Relaxed structures from a DFT study of the ligand transfer F* + Sn(acac)2 → acac* + SnF(acac), which hands acac to a top Hf atom (originally bonded to 5 F and 3 O) on fluorinated monoclinic HfO2(-111), with 18.3 F per nm²

They can include metastable forms and reference structures, such as a clean host or a free molecule. Learned potentials proposed many of the starting structures, and made any amorphous part.

A slab (C10F48H14Hf36O52Sn), relaxed in r2SCAN+rVV10 with the first 48 atoms held:
161
Lattice="11.8704 0 0 -4.9449 11.0328 0 0 0 30" pbc="T T F"
F 9.338 1.95 6.002
F 3.736 5.632 6
F -1.868 9.308 6
F 6.496 1.331 6.55
F 0.893 5.012 6.549
F 7.156 8.689 6.55
F 2.478 2.904 6.79
F 8.741 6.584 6.793
F 3.136 10.257 6.793
F -0.059 2.375 6.91
F 6.208 6.051 6.912
F 0.603 9.726 6.913
F 7.902 3.656 7.112
F 2.297 7.333 7.113
F -3.308 11.009 7.113
F 10.588 0.273 7.436
F 4.982 3.952 7.436
F -0.624 7.63 7.437
O 4.238 0.622 7.831
Hf 9.644 2.478 7.787
O -1.368 4.301 7.831
Hf 4.039 6.155 7.787
O 4.898 7.978 7.832
Hf -1.566 9.832 7.787
Hf 6.326 0.195 8.047
Hf 0.721 3.875 8.045
Hf 6.986 7.552 8.046
Hf 3.796 2.488 8.232
Hf -1.809 6.166 8.234
Hf 4.457 9.844 8.233
F 8.348 0.873 8.5
F 2.743 4.551 8.499
F -2.862 8.229 8.502
Hf 0.484 0.349 8.714
Hf 6.749 4.027 8.713
Hf 1.143 7.705 8.713
F 1.806 2.053 8.871
O 5.873 2.157 8.941
F 8.072 5.729 8.873
O 0.267 5.835 8.941
F 2.467 9.407 8.875
O 6.533 9.512 8.942
O -0.677 2.062 9.205
O 5.588 5.74 9.205
O -0.017 9.419 9.206
O 8.494 3.226 9.455
O 2.889 6.904 9.455
O -2.716 10.583 9.456
O 3.811 2.912 10.169
O -1.794 6.593 10.17
O 4.473 10.268 10.176
O 6.605 0.203 10.485
O 0.994 3.879 10.475
O 7.26 7.56 10.482
O 0.21 0.251 10.817
O 6.477 3.926 10.816
O 0.871 7.608 10.815
Hf 5.504 1.971 11.088
Hf -0.103 5.651 11.088
Hf 6.162 9.329 11.098
O 4.211 0.42 11.268
Hf -0.294 2.312 11.297
O -1.396 4.098 11.261
Hf 5.974 5.989 11.298
O 4.87 7.775 11.274
Hf 0.369 9.667 11.299
O 9.631 1.684 11.537
Hf 8.531 3.473 11.512
O 4.026 5.361 11.532
Hf 2.924 7.146 11.511
O -1.578 9.041 11.536
Hf -2.68 10.825 11.513
Hf 8.35 0.126 11.724
Hf 2.736 3.81 11.709
Hf -2.867 7.487 11.716
O 1.759 1.852 11.985
O 8.026 5.53 11.986
O 2.424 9.203 11.989
O 7.247 1.9 12.342
O 1.638 5.58 12.326
O -3.964 9.261 12.334
O 4.428 2.864 12.629
O -1.174 6.542 12.636
O 5.092 10.217 12.659
O -0.262 2.57 13.352
O 6.001 6.23 13.35
O 0.403 9.912 13.352
O 2.647 0.049 13.608
O 8.92 3.728 13.601
O 3.3 7.385 13.608
F 0.166 0.062 13.934
O 2.366 3.624 13.851
F 6.437 3.734 13.919
O -3.238 7.299 13.852
F 0.828 7.406 13.939
O 3.03 10.968 13.863
Hf 1.491 1.762 14.079
Hf 7.757 5.436 14.088
Hf 2.152 9.109 14.084
F 5.487 1.224 14.3
F -0.107 4.907 14.31
F 6.165 8.558 14.311
Hf 4.443 3.286 14.564
Hf -1.163 6.959 14.575
Hf 5.11 10.633 14.608
Hf 7.529 1.907 14.722
Hf 1.919 5.582 14.751
Hf -3.68 9.256 14.755
O 9.612 1.473 14.957
Hf -1.41 3.302 15.041
O 4.007 5.153 14.96
Hf 4.859 6.975 15.032
O -1.589 8.833 14.954
Hf -0.744 10.661 15.037
F 3.247 1.832 15.375
F -2.365 5.511 15.377
F 3.92 9.149 15.363
F 0.332 2.112 15.684
F 6.6 5.801 15.689
F 1.002 9.474 15.693
F 8.326 3.387 15.894
F 2.714 7.056 15.917
F -2.871 10.735 15.915
F 5.776 2.883 15.992
F 0.168 6.557 16.02
F 6.507 10.181 15.989
F 7.308 0.769 16.213
F 1.766 4.437 16.25
F 8.057 8.098 16.25
F 4.521 0.153 16.82
F -0.984 3.937 16.765
F 5.183 7.499 16.823
H -0.033 1.89 18.017
H 1.767 8.813 18.146
H 0.17 0.114 18.189
O 9.339 1.925 18.25
C 9.997 0.83 18.336
H 5.157 9.737 18.271
C 4.488 10.585 18.337
H -0.914 5.666 18.441
H 3.421 8.191 18.394
C -0.391 0.989 18.51
H -2.343 6.681 18.677
C 3.147 10.321 18.711
C 2.673 8.895 18.751
Sn 7.347 2.446 18.938
O 8.448 4.439 18.896
O 7.268 0.163 19.084
C -1.665 5.983 19.17
H -0.217 1.125 19.583
C 9.437 4.766 19.607
H 2.39 8.645 19.776
H -1.154 6.474 19.996
C 9.863 4.08 20.765
O 8.239 2.327 20.87
C 9.251 2.968 21.334
H -1.154 4.487 21.29
H 10.046 1.373 22.494
C 9.775 2.422 22.631
H -1.237 2.977 23.003
H 8.976 2.445 23.375

A slab (C10F48H14Hf36O52Sn), relaxed in r2SCAN+rVV10 with the first 48 atoms held:
161
Lattice="11.8704 0 0 -4.9449 11.0328 0 0 0 30" pbc="T T F"
F 9.338 1.95 6.002
F 3.736 5.632 6
F -1.868 9.308 6
F 6.496 1.331 6.55
F 0.893 5.012 6.549
F 7.156 8.689 6.55
F 2.478 2.904 6.79
F 8.741 6.584 6.793
F 3.136 10.257 6.793
F -0.059 2.375 6.91
F 6.208 6.051 6.912
F 0.603 9.726 6.913
F 7.902 3.656 7.112
F 2.297 7.333 7.113
F -3.308 11.009 7.113
F 10.588 0.273 7.436
F 4.982 3.952 7.436
F -0.624 7.63 7.437
O 4.238 0.622 7.831
Hf 9.644 2.478 7.787
O -1.368 4.301 7.831
Hf 4.039 6.155 7.787
O 4.898 7.978 7.832
Hf -1.566 9.832 7.787
Hf 6.326 0.195 8.047
Hf 0.721 3.875 8.045
Hf 6.986 7.552 8.046
Hf 3.796 2.488 8.232
Hf -1.809 6.166 8.234
Hf 4.457 9.844 8.233
F 8.348 0.873 8.5
F 2.743 4.551 8.499
F -2.862 8.229 8.502
Hf 0.484 0.349 8.714
Hf 6.749 4.027 8.713
Hf 1.143 7.705 8.713
F 1.806 2.053 8.871
O 5.873 2.157 8.941
F 8.072 5.729 8.873
O 0.267 5.835 8.941
F 2.467 9.407 8.875
O 6.533 9.512 8.942
O -0.677 2.062 9.205
O 5.588 5.74 9.205
O -0.017 9.419 9.206
O 8.494 3.226 9.455
O 2.889 6.904 9.455
O -2.716 10.583 9.456
O 3.81 2.911 10.172
O -1.794 6.591 10.17
O 4.472 10.268 10.173
O 6.603 0.204 10.483
O 0.995 3.877 10.478
O 7.26 7.558 10.478
O 0.211 0.253 10.815
O 6.476 3.926 10.815
O 0.87 7.606 10.815
Hf 5.503 1.973 11.091
Hf -0.101 5.649 11.088
Hf 6.163 9.327 11.089
O 4.211 0.421 11.271
Hf -0.292 2.31 11.297
O -1.395 4.096 11.268
Hf 5.971 5.988 11.295
O 4.871 7.774 11.272
Hf 0.368 9.667 11.299
O 9.631 1.684 11.536
Hf 8.53 3.47 11.511
O 4.025 5.36 11.53
Hf 2.923 7.145 11.513
O -1.579 9.041 11.535
Hf -2.68 10.828 11.514
Hf 8.344 0.129 11.72
Hf 2.737 3.808 11.719
Hf -2.866 7.489 11.711
O 1.759 1.852 11.994
O 8.024 5.528 11.982
O 2.421 9.204 11.987
O 7.245 1.903 12.34
O 1.639 5.577 12.328
O -3.966 9.263 12.329
O 4.433 2.869 12.641
O -1.176 6.541 12.634
O 5.094 10.22 12.643
O -0.264 2.554 13.355
O 5.994 6.218 13.35
O 0.399 9.91 13.354
O 2.651 0.049 13.609
O 8.919 3.731 13.609
O 3.307 7.395 13.606
O -3.241 7.301 13.839
F 0.171 0.056 13.934
O 2.365 3.619 13.861
F 0.829 7.404 13.932
O 3.027 10.967 13.856
F 6.442 3.722 13.95
Hf 1.491 1.757 14.094
Hf 7.755 5.44 14.078
Hf 2.148 9.108 14.084
F 5.486 1.22 14.316
F -0.115 4.897 14.302
F 6.158 8.553 14.294
Hf 4.444 3.281 14.581
Hf -1.163 6.952 14.572
Hf 5.115 10.63 14.58
Hf 7.522 1.894 14.755
Hf 1.909 5.574 14.771
Hf -3.687 9.25 14.754
O 9.604 1.46 14.953
Hf -1.413 3.285 15.027
O 4.003 5.149 14.972
Hf 4.853 6.973 15.03
O -1.594 8.823 14.958
Hf -0.751 10.651 15.042
F 3.25 1.824 15.387
F -2.383 5.524 15.376
F 3.918 9.166 15.364
F 0.329 2.118 15.697
F 6.601 5.792 15.69
F 0.998 9.463 15.694
F 8.348 3.353 15.925
F 2.716 7.061 15.913
F -2.879 10.724 15.91
F 5.773 2.872 16.023
F 0.182 6.539 16.005
F 6.483 10.169 15.987
F 7.305 0.731 16.224
F 8.035 8.071 16.231
F 1.763 4.423 16.26
F -1.017 3.968 16.744
F 4.514 0.129 16.832
F 5.185 7.512 16.814
H 4.643 10.095 17.615
O 10.487 1.321 18.17
H 2.971 10.375 18.211
H -4.013 9.134 18.428
C 4.03 10.553 18.391
C 9.303 0.978 18.546
H -2.437 9.878 18.727
H 7.239 4.765 18.859
C 8.345 1.83 19.08
O 1.141 0.879 19.154
H 7.351 1.429 19.226
Sn -0.123 2.779 19.202
C -3.379 9.592 19.194
H 4.312 10.047 19.319
C 8.558 3.191 19.377
O 9.687 3.754 19.388
C 7.373 4.063 19.687
C -4.079 10.815 19.715
H 6.454 3.493 19.814
H -3.211 8.847 19.971
H 7.576 4.656 20.579
C 6.873 10.659 20.775
O -0.799 1.878 21.024
H 6.758 9.664 21.184
C 11.09 0.646 21.379
H 9.187 0.596 22.317
C 10.219 0.335 22.562
H 5.326 10.323 22.858
H 10.515 0.968 23.4

A slab (C5F47H7Hf36O50), relaxed in r2SCAN+rVV10 with the first 48 atoms held:
145
Lattice="11.8704 0 0 -4.9449 11.0328 0 0 0 30" pbc="T T F"
F 9.338 1.95 6.002
F 3.736 5.632 6
F -1.868 9.308 6
F 6.496 1.331 6.55
F 0.893 5.012 6.549
F 7.156 8.689 6.55
F 2.478 2.904 6.79
F 8.741 6.584 6.793
F 3.136 10.257 6.793
F -0.059 2.375 6.91
F 6.208 6.051 6.912
F 0.603 9.726 6.913
F 7.902 3.656 7.112
F 2.297 7.333 7.113
F -3.308 11.009 7.113
F 10.588 0.273 7.436
F 4.982 3.952 7.436
F -0.624 7.63 7.437
O 4.238 0.622 7.831
Hf 9.644 2.478 7.787
O -1.368 4.301 7.831
Hf 4.039 6.155 7.787
O 4.898 7.978 7.832
Hf -1.566 9.832 7.787
Hf 6.326 0.195 8.047
Hf 0.721 3.875 8.045
Hf 6.986 7.552 8.046
Hf 3.796 2.488 8.232
Hf -1.809 6.166 8.234
Hf 4.457 9.844 8.233
F 8.348 0.873 8.5
F 2.743 4.551 8.499
F -2.862 8.229 8.502
Hf 0.484 0.349 8.714
Hf 6.749 4.027 8.713
Hf 1.143 7.705 8.713
F 1.806 2.053 8.871
O 5.873 2.157 8.941
F 8.072 5.729 8.873
O 0.267 5.835 8.941
F 2.467 9.407 8.875
O 6.533 9.512 8.942
O -0.677 2.062 9.205
O 5.588 5.74 9.205
O -0.017 9.419 9.206
O 8.494 3.226 9.455
O 2.889 6.904 9.455
O -2.716 10.583 9.456
O 3.802 2.895 10.197
O -1.791 6.57 10.179
O 4.481 10.285 10.163
O 6.599 0.222 10.513
O 1.019 3.875 10.534
O 7.259 7.57 10.482
O 0.214 0.26 10.821
O 6.477 3.937 10.819
O 0.87 7.585 10.813
Hf -0.1 5.652 11.126
Hf 6.133 9.34 11.121
Hf 5.485 1.998 11.152
O 4.843 7.774 11.213
O 4.212 0.41 11.306
Hf -0.265 2.326 11.321
O -1.394 4.111 11.292
Hf 5.969 6.008 11.285
Hf 0.368 9.668 11.26
O 9.655 1.705 11.527
Hf 8.539 3.483 11.498
O 4.029 5.351 11.548
Hf 2.931 7.13 11.486
O -1.599 9.042 11.471
Hf -2.688 10.824 11.494
Hf 8.383 0.136 11.706
Hf -2.841 7.487 11.704
Hf 2.799 3.744 11.808
O 2.415 9.191 11.931
O 8.023 5.543 11.967
O 1.775 1.809 12.06
O -3.989 9.258 12.343
O 7.284 1.946 12.359
O 1.643 5.559 12.402
O 4.442 2.822 12.714
O -1.125 6.605 12.674
O 5.044 10.162 12.667
O 6.044 6.442 13.317
O 0.336 9.749 13.319
O -0.16 2.707 13.358
O 8.85 3.769 13.629
O 3.223 7.374 13.594
O -2.36 10.936 13.595
O 2.955 10.956 13.771
O -3.214 7.338 13.85
F 0.037 0.078 13.993
O 2.4 3.544 13.992
F 6.419 3.81 13.989
Hf 7.709 5.511 14.034
Hf 2.129 9.1 13.998
Hf 1.474 1.689 14.167
F 5.627 1.129 14.305
F -0.174 5.052 14.427
F 0.826 7.352 14.405
O 9.72 1.593 14.49
F 6.135 8.751 14.518
Hf 7.654 1.934 14.615
Hf 2.104 5.551 14.57
Hf -3.643 9.354 14.588
O 4.132 5.207 14.671
Hf -1.246 6.989 14.691
Hf 4.948 10.702 14.707
Hf 4.538 3.282 14.862
Hf -1.37 3.379 14.995
O -1.63 8.905 14.993
Hf -0.688 10.658 14.964
Hf 4.865 7.056 15.076
F 3.373 1.586 15.199
F 3.805 9.085 15.35
F 9.358 5.501 15.37
F 0.294 2.242 15.734
F 6.576 5.833 15.68
F 1.118 9.701 15.66
F -3.281 10.993 15.786
F 6.193 2.616 15.99
F 8.602 3.18 15.992
F 2.876 6.906 15.961
F 8.117 0.575 16.05
F 1.52 4.785 16.208
F 7.986 8.355 16.203
F 5.93 10.64 16.344
F 3.87 3.524 16.633
O -0.579 6.792 16.574
O -1.041 4.067 16.878
F 5.213 7.522 16.873
F -0.691 10.896 16.85
C -0.185 6.699 17.801
H 1.274 8.214 17.93
C -0.517 4.241 18.026
H -0.364 8.782 18.189
H 0.551 2.466 18.351
C 0.32 7.961 18.407
C -0.178 5.509 18.515
H 10.733 2.372 18.824
C -0.26 3.02 18.836
H 0.205 5.554 19.524
H 0.475 7.868 19.478
H 0.033 3.251 19.857

A slab (C10F48H14Hf36O52Sn), relaxed in r2SCAN+rVV10 with the first 48 atoms held:
161
Lattice="11.8704 0 0 -4.9449 11.0328 0 0 0 30" pbc="T T F"
F 9.338 1.95 6.002
F 3.736 5.632 6
F -1.868 9.308 6
F 6.496 1.331 6.55
F 0.893 5.012 6.549
F 7.156 8.689 6.55
F 2.478 2.904 6.79
F 8.741 6.584 6.793
F 3.136 10.257 6.793
F -0.059 2.375 6.91
F 6.208 6.051 6.912
F 0.603 9.726 6.913
F 7.902 3.656 7.112
F 2.297 7.333 7.113
F -3.308 11.009 7.113
F 10.588 0.273 7.436
F 4.982 3.952 7.436
F -0.624 7.63 7.437
O 4.238 0.622 7.831
Hf 9.644 2.478 7.787
O -1.368 4.301 7.831
Hf 4.039 6.155 7.787
O 4.898 7.978 7.832
Hf -1.566 9.832 7.787
Hf 6.326 0.195 8.047
Hf 0.721 3.875 8.045
Hf 6.986 7.552 8.046
Hf 3.796 2.488 8.232
Hf -1.809 6.166 8.234
Hf 4.457 9.844 8.233
F 8.348 0.873 8.5
F 2.743 4.551 8.499
F -2.862 8.229 8.502
Hf 0.484 0.349 8.714
Hf 6.749 4.027 8.713
Hf 1.143 7.705 8.713
F 1.806 2.053 8.871
O 5.873 2.157 8.941
F 8.072 5.729 8.873
O 0.267 5.835 8.941
F 2.467 9.407 8.875
O 6.533 9.512 8.942
O -0.677 2.062 9.205
O 5.588 5.74 9.205
O -0.017 9.419 9.206
O 8.494 3.226 9.455
O 2.889 6.904 9.455
O -2.716 10.583 9.456
O 3.811 2.912 10.169
O -1.794 6.593 10.17
O 4.473 10.267 10.176
O 6.605 0.203 10.485
O 0.994 3.879 10.475
O 7.259 7.56 10.482
O 0.21 0.251 10.817
O 6.477 3.926 10.816
O 0.871 7.608 10.815
Hf 5.505 1.971 11.088
Hf -0.103 5.651 11.088
Hf 6.162 9.329 11.098
O 4.212 0.42 11.268
Hf -0.294 2.312 11.297
O -1.396 4.098 11.261
Hf 5.974 5.989 11.298
O 4.87 7.775 11.274
Hf 0.369 9.667 11.299
O 9.631 1.684 11.537
Hf 8.531 3.473 11.512
O 4.026 5.361 11.532
Hf 2.924 7.146 11.511
O -1.578 9.041 11.536
Hf -2.68 10.826 11.513
Hf 8.35 0.126 11.725
Hf 2.737 3.809 11.709
Hf -2.867 7.487 11.716
O 1.759 1.852 11.985
O 8.026 5.53 11.986
O 2.425 9.202 11.99
O 7.247 1.9 12.342
O 1.637 5.58 12.327
O -3.964 9.261 12.335
O 4.428 2.864 12.629
O -1.174 6.542 12.636
O 5.092 10.217 12.66
O -0.262 2.571 13.352
O 6.001 6.23 13.35
O 0.403 9.911 13.352
O 2.648 0.05 13.607
O 8.92 3.728 13.601
O 3.298 7.383 13.609
F 0.165 0.063 13.933
O 2.366 3.624 13.85
F 6.437 3.734 13.918
O -3.239 7.299 13.852
F 0.827 7.406 13.94
O 3.03 10.968 13.864
Hf 1.491 1.762 14.079
Hf 7.757 5.436 14.088
Hf 2.151 9.109 14.085
F 5.487 1.224 14.3
F -0.107 4.908 14.311
F 6.165 8.558 14.311
Hf 4.443 3.286 14.564
Hf -1.164 6.96 14.576
Hf 5.11 10.634 14.608
Hf 7.529 1.907 14.722
Hf 1.921 5.583 14.747
Hf -3.68 9.257 14.755
O 9.613 1.474 14.956
Hf -1.41 3.304 15.041
O 4.007 5.154 14.96
Hf 4.859 6.975 15.032
O -1.59 8.834 14.954
Hf -0.744 10.662 15.037
F 3.247 1.833 15.376
F -2.365 5.511 15.376
F 3.92 9.148 15.362
F 0.332 2.112 15.684
F 6.6 5.801 15.689
F 1.002 9.476 15.694
F 8.325 3.387 15.893
F 2.712 7.056 15.916
F -2.872 10.737 15.914
F 5.776 2.884 15.991
F 0.162 6.562 16.023
F 6.507 10.181 15.989
F 7.309 0.77 16.214
F 1.763 4.441 16.247
F 8.057 8.099 16.249
F 4.519 0.152 16.821
F -0.987 3.936 16.767
F 5.182 7.498 16.823
H -0.035 1.896 18.02
H 1.779 8.805 18.137
H 0.172 0.12 18.186
C 9.998 0.831 18.336
O 9.338 1.925 18.254
H 5.162 9.739 18.266
C 4.491 10.585 18.333
H -0.921 5.664 18.449
H 3.432 8.188 18.398
C -0.39 0.993 18.51
H -2.352 6.678 18.679
C 2.68 8.89 18.749
C 3.151 10.318 18.709
Sn 7.342 2.44 18.938
O 8.44 4.435 18.898
O 7.269 0.157 19.083
C -1.675 5.981 19.175
H -0.217 1.125 19.584
C 9.427 4.764 19.612
H 2.39 8.642 19.772
H -1.167 6.474 20.003
C 9.849 4.081 20.772
O 8.228 2.324 20.873
C 9.237 2.969 21.34
H -1.171 4.49 21.3
H 10.033 1.378 22.504
C 9.756 2.425 22.64
H -1.261 2.984 23.016
H 8.953 2.444 23.38

A slab (C10F48H14Hf36O52Sn), relaxed in r2SCAN+rVV10 with the first 48 atoms held:
161
Lattice="11.8704 0 0 -4.9449 11.0328 0 0 0 30" pbc="T T F"
F 9.338 1.95 6.002
F 3.736 5.632 6
F -1.868 9.308 6
F 6.496 1.331 6.55
F 0.893 5.012 6.549
F 7.156 8.689 6.55
F 2.478 2.904 6.79
F 8.741 6.584 6.793
F 3.136 10.257 6.793
F -0.059 2.375 6.91
F 6.208 6.051 6.912
F 0.603 9.726 6.913
F 7.902 3.656 7.112
F 2.297 7.333 7.113
F -3.308 11.009 7.113
F 10.588 0.273 7.436
F 4.982 3.952 7.436
F -0.624 7.63 7.437
O 4.238 0.622 7.831
Hf 9.644 2.478 7.787
O -1.368 4.301 7.831
Hf 4.039 6.155 7.787
O 4.898 7.978 7.832
Hf -1.566 9.832 7.787
Hf 6.326 0.195 8.047
Hf 0.721 3.875 8.045
Hf 6.986 7.552 8.046
Hf 3.796 2.488 8.232
Hf -1.809 6.166 8.234
Hf 4.457 9.844 8.233
F 8.348 0.873 8.5
F 2.743 4.551 8.499
F -2.862 8.229 8.502
Hf 0.484 0.349 8.714
Hf 6.749 4.027 8.713
Hf 1.143 7.705 8.713
F 1.806 2.053 8.871
O 5.873 2.157 8.941
F 8.072 5.729 8.873
O 0.267 5.835 8.941
F 2.467 9.407 8.875
O 6.533 9.512 8.942
O -0.677 2.062 9.205
O 5.588 5.74 9.205
O -0.017 9.419 9.206
O 8.494 3.226 9.455
O 2.889 6.904 9.455
O -2.716 10.583 9.456
O 3.813 2.912 10.169
O -1.795 6.595 10.169
O 4.47 10.267 10.181
O 6.607 0.2 10.487
O 0.996 3.879 10.471
O 7.257 7.562 10.483
O 0.21 0.251 10.817
O 6.477 3.926 10.816
O 0.873 7.609 10.815
Hf 5.508 1.97 11.09
Hf -0.104 5.65 11.085
Hf 6.159 9.332 11.102
O 4.212 0.42 11.266
Hf -0.293 2.312 11.29
O -1.395 4.096 11.256
Hf 5.974 5.988 11.297
O 4.871 7.776 11.284
Hf 0.37 9.668 11.298
O 9.632 1.682 11.533
Hf 8.53 3.468 11.511
O 4.025 5.361 11.529
Hf 2.923 7.145 11.512
O -1.578 9.04 11.537
Hf -2.679 10.824 11.511
Hf 8.349 0.13 11.736
Hf 2.739 3.809 11.707
Hf -2.87 7.487 11.716
O 1.76 1.854 11.979
O 8.024 5.528 11.983
O 2.426 9.204 11.997
O 7.248 1.898 12.34
O 1.636 5.578 12.323
O -3.966 9.262 12.336
O 4.433 2.865 12.633
O -1.177 6.538 12.632
O 5.092 10.224 12.674
O -0.267 2.554 13.343
O 5.998 6.207 13.353
O 0.403 9.916 13.351
O 2.652 0.056 13.602
O 8.938 3.738 13.59
O 3.297 7.377 13.607
O 2.369 3.624 13.849
O -3.243 7.293 13.85
F 6.443 3.712 13.948
F 0.823 7.406 13.929
O 3.027 10.97 13.889
F 0.168 0.061 13.956
Hf 1.494 1.762 14.071
Hf 7.758 5.426 14.085
Hf 2.151 9.104 14.085
F 5.49 1.223 14.318
F -0.106 4.899 14.304
F 6.165 8.545 14.308
Hf 4.441 3.286 14.57
Hf -1.165 6.96 14.568
Hf 5.111 10.636 14.624
Hf 1.916 5.581 14.748
Hf 7.514 1.889 14.785
Hf -3.69 9.245 14.771
O -1.596 8.831 14.947
O 9.606 1.477 14.995
Hf -1.408 3.306 15.015
O 4.003 5.152 14.971
Hf 4.856 6.972 15.033
Hf -0.754 10.657 15.031
F 3.247 1.829 15.376
F -2.358 5.512 15.376
F 3.928 9.138 15.357
F 0.354 2.159 15.673
F 6.609 5.801 15.694
F 0.983 9.462 15.682
F 8.299 3.42 15.879
F 2.694 7.066 15.906
F -2.867 10.727 15.913
F 5.75 2.878 16.027
F 0.162 6.549 16.01
F 6.501 10.156 15.999
F 1.757 4.445 16.249
F 7.294 0.765 16.274
F 8.06 8.076 16.255
F 4.524 0.143 16.82
F -1.07 3.88 16.786
F 5.145 7.455 16.837
H 2.956 8.62 17.714
H 1.911 10.037 17.861
H 7.072 3.915 17.994
O 4.568 10.6 18.151
C 2.57 9.362 18.411
O 9.139 2.222 18.544
Sn 11.054 1.257 18.638
H 6.676 2.555 19.028
C 7.225 3.497 18.992
C 3.707 10.161 18.972
C 8.688 3.234 19.188
H 1.989 8.865 19.186
O -0.286 3.122 19.73
H 6.829 4.198 19.725
C 9.433 4.085 20.001
C -1.049 4.014 20.202
H 0.391 5.556 20.412
C 3.734 10.358 20.369
H 8.903 4.9 20.473
O 10.639 0.659 20.63
H 2.943 9.887 20.935
C -0.374 5.075 21.025
C 9.639 0.009 21.103
H -1.067 5.826 21.399
H 0.142 4.601 21.863
C 9.557 0.023 22.601
H 9.491 1.057 22.944
H 3.764 10.49 22.98
H 5.537 10.645 23.011

A slab (C10F48H14Hf36O52Sn), relaxed in r2SCAN+rVV10 with the first 48 atoms held:
161
Lattice="11.8704 0 0 -4.9449 11.0328 0 0 0 30" pbc="T T F"
F 9.338 1.95 6.002
F 3.736 5.632 6
F -1.868 9.308 6
F 6.496 1.331 6.55
F 0.893 5.012 6.549
F 7.156 8.689 6.55
F 2.478 2.904 6.79
F 8.741 6.584 6.793
F 3.136 10.257 6.793
F -0.059 2.375 6.91
F 6.208 6.051 6.912
F 0.603 9.726 6.913
F 7.902 3.656 7.112
F 2.297 7.333 7.113
F -3.308 11.009 7.113
F 10.588 0.273 7.436
F 4.982 3.952 7.436
F -0.624 7.63 7.437
O 4.238 0.622 7.831
Hf 9.644 2.478 7.787
O -1.368 4.301 7.831
Hf 4.039 6.155 7.787
O 4.898 7.978 7.832
Hf -1.566 9.832 7.787
Hf 6.326 0.195 8.047
Hf 0.721 3.875 8.045
Hf 6.986 7.552 8.046
Hf 3.796 2.488 8.232
Hf -1.809 6.166 8.234
Hf 4.457 9.844 8.233
F 8.348 0.873 8.5
F 2.743 4.551 8.499
F -2.862 8.229 8.502
Hf 0.484 0.349 8.714
Hf 6.749 4.027 8.713
Hf 1.143 7.705 8.713
F 1.806 2.053 8.871
O 5.873 2.157 8.941
F 8.072 5.729 8.873
O 0.267 5.835 8.941
F 2.467 9.407 8.875
O 6.533 9.512 8.942
O -0.677 2.062 9.205
O 5.588 5.74 9.205
O -0.017 9.419 9.206
O 8.494 3.226 9.455
O 2.889 6.904 9.455
O -2.716 10.583 9.456
O 3.81 2.911 10.179
O -1.792 6.59 10.171
O 4.473 10.271 10.168
O 6.599 0.208 10.482
O 1 3.879 10.487
O 7.262 7.556 10.474
O 0.212 0.254 10.816
O 6.476 3.928 10.817
O 0.871 7.602 10.816
Hf 5.498 1.977 11.101
Hf -0.1 5.649 11.092
Hf 6.164 9.325 11.086
O 4.212 0.421 11.28
Hf -0.29 2.313 11.301
O -1.395 4.098 11.27
Hf 5.972 5.99 11.293
O 4.868 7.774 11.257
Hf 0.369 9.666 11.294
O 9.633 1.685 11.537
Hf 8.531 3.47 11.511
O 4.025 5.359 11.533
Hf 2.926 7.146 11.511
O -1.579 9.04 11.528
Hf -2.682 10.824 11.512
Hf 8.345 0.129 11.709
Hf 2.743 3.805 11.734
Hf -2.865 7.489 11.711
O 1.765 1.849 11.996
O 8.029 5.531 11.979
O 2.42 9.204 11.978
O 7.246 1.907 12.339
O 1.641 5.576 12.343
O -3.968 9.257 12.325
O -1.173 6.543 12.638
O 5.093 10.212 12.631
O 4.43 2.868 12.67
O 6 6.245 13.339
O 0.392 9.887 13.348
O -0.254 2.566 13.353
O 2.64 0.027 13.605
O 8.904 3.722 13.611
O 3.315 7.406 13.602
O 3.029 10.968 13.833
F 0.163 0.052 13.933
O 2.367 3.614 13.883
F 6.427 3.753 13.939
O -3.237 7.307 13.852
F 0.834 7.397 13.948
Hf 1.49 1.75 14.091
Hf 7.755 5.448 14.066
Hf 2.152 9.11 14.079
F 5.505 1.19 14.294
F -0.116 4.904 14.322
F 6.157 8.576 14.318
Hf 4.453 3.281 14.619
Hf -1.165 6.965 14.579
Hf 5.099 10.635 14.569
Hf 7.534 1.899 14.733
Hf 1.918 5.578 14.756
Hf -3.69 9.263 14.755
O 9.626 1.476 14.928
Hf -1.411 3.305 15.04
O 4.01 5.154 14.968
Hf 4.854 6.985 15.038
O -1.604 8.835 14.971
Hf -0.746 10.654 15.024
F 3.271 1.788 15.361
F -2.363 5.502 15.372
F 3.902 9.183 15.376
F 0.331 2.118 15.693
F 6.615 5.846 15.669
F 1.004 9.481 15.688
F 8.357 3.35 15.926
F 2.71 7.064 15.906
F -2.916 10.756 15.903
F 5.873 2.791 15.969
F 0.145 6.565 16.029
F 6.422 10.23 16.015
F 7.418 0.7 16.2
F 1.706 4.461 16.258
F 8.022 8.127 16.256
F 4.487 0.101 16.83
F -1.074 3.834 16.825
F 5.167 7.532 16.817
H 2.52 1.294 17.808
H 1.562 2.778 17.82
O 4.11 3.432 18.072
H 1.49 10.665 18.274
C 2.175 2.118 18.434
Sn 6.287 4.239 18.563
O 6.453 2.109 18.725
C 3.372 2.871 18.938
C 7.419 1.345 19.069
H 3.017 10.285 19.131
C 2.131 10.918 19.116
H 1.569 1.714 19.242
H -0.869 3.95 19.302
C 8.702 1.762 19.429
O 8.337 4.104 19.472
C 9.09 3.097 19.631
H 9.426 0.991 19.654
H 1.557 10.73 20.028
C -1.381 3.393 20.089
H -0.815 2.491 20.314
C 3.573 2.901 20.335
O 5.572 4.197 20.555
H 2.834 2.385 20.93
C 4.581 3.545 21.045
H -1.421 4.036 20.97
C 4.558 3.514 22.545
H 3.704 2.968 22.94
H 5.483 3.057 22.904
H 4.544 4.538 22.923
